Relaxed crystal structures

MnSe (Fm-3m), relaxed in PBE:
{"group": "Fm-3m", "cell": {"a": 5.398}, "sites": [["Mn", "4a", 0, 0, 0], ["Se", "4b", 0.5, 0.5, 0.5]]}

RbMnSe2 (I-4m2), relaxed in PBE:
{"group": "I-4m2", "cell": {"a": 4.026, "c": 14.196}, "sites": [["Rb", "2a", 0, 0, 0], ["Mn", "2c", 0, 0.5, 0.25], ["Se", "4e", 0, 0, 0.3475]]}

LiMnSe2 (P-6m2), relaxed in PBE:
{"group": "P-6m2", "cell": {"a": 4.404, "c": 5.16}, "sites": [["Li", "1a", 0, 0, 0], ["Mn", "1d", "1/3", "2/3", 0.5], ["Se", "1b", 0, 0, 0.5], ["Se", "1c", "1/3", "2/3", 0]]}

RbMnS2 (C2/m), relaxed in PBE:
{"group": "C2/m", "cell": {"a": 6.304, "b": 3.842, "c": 7.638, "beta": 104.88}, "sites": [["Rb", "2a", 0, 0, 0], ["Mn", "2d", 0, 0.5, 0.5], ["S", "4i", 0.2357, 0, 0.6688]]}

RbMn2S4 (P2/m), relaxed in PBE:
{"group": "P2/m", "cell": {"a": 5.803, "b": 3.448, "c": 8.171, "beta": 104.84}, "sites": [["Rb", "1a", 0, 0, 0], ["Mn", "1f", 0, 0.5, 0.5], ["Mn", "1g", 0.5, 0, 0.5], ["S", "2m", 0.2248, 0, 0.6635], ["S", "2n", 0.7216, 0.5, 0.6623]]}

LiMgMn2Te4 (I-4), relaxed in PBE:
{"group": "I-4", "cell": {"a": 6.368, "c": 12.501}, "sites": [["Mn", "2a", 0, 0, 0], ["Li", "2b", 0, 0, 0.5], ["Mn", "2c", 0, 0.5, 0.25], ["Mg", "2d", 0, 0.5, 0.75], ["Te", "8g", 0.2346, 0.2534, 0.123]]}

LiZnMn2Te4 (I-4), relaxed in PBE:
{"group": "I-4", "cell": {"a": 6.232, "c": 12.503}, "sites": [["Mn", "2a", 0, 0, 0], ["Li", "2b", 0, 0, 0.5], ["Mn", "2c", 0, 0.5, 0.25], ["Zn", "2d", 0, 0.5, 0.75], ["Te", "8g", 0.2456, 0.244, 0.1273]]}

NaMgMn2Te4 (I-4), relaxed in PBE:
{"group": "I-4", "cell": {"a": 6.578, "c": 12.608}, "sites": [["Mn", "2a", 0, 0, 0], ["Na", "2b", 0, 0, 0.5], ["Mn", "2c", 0, 0.5, 0.25], ["Mg", "2d", 0, 0.5, 0.75], ["Te", "8g", 0.2154, 0.233, 0.1329]]}

LiMgMn2Te4 (I-42m), relaxed in PBE:
{"group": "I-42m", "cell": {"a": 6.301, "c": 12.616}, "sites": [["Li", "2a", 0, 0, 0], ["Mg", "2b", 0, 0, 0.5], ["Mn", "4d", 0, 0.5, 0.25], ["Te", "8i", 0.2456, 0.2456, 0.1318]]}

MnS2 (Pa-3), relaxed in PBE:
{"group": "Pa-3", "cell": {"a": 5.52}, "sites": [["Mn", "4a", 0, 0, 0], ["S", "8c", 0.3812, 0.3812, 0.3812]]}

LiZnMn2Se4 (I-4), relaxed in PBE:
{"group": "I-4", "cell": {"a": 5.724, "c": 11.624}, "sites": [["Mn", "2a", 0, 0, 0], ["Li", "2b", 0, 0, 0.5], ["Mn", "2c", 0, 0.5, 0.25], ["Zn", "2d", 0, 0.5, 0.75], ["Se", "8g", 0.2427, 0.2444, 0.1268]]}

LiCdMn2Se4 (I-4), relaxed in PBE:
{"group": "I-4", "cell": {"a": 5.873, "c": 11.722}, "sites": [["Mn", "2a", 0, 0, 0], ["Li", "2b", 0, 0, 0.5], ["Mn", "2c", 0, 0.5, 0.25], ["Cd", "2d", 0, 0.5, 0.75], ["Se", "8g", 0.2269, 0.2591, 0.1207]]}
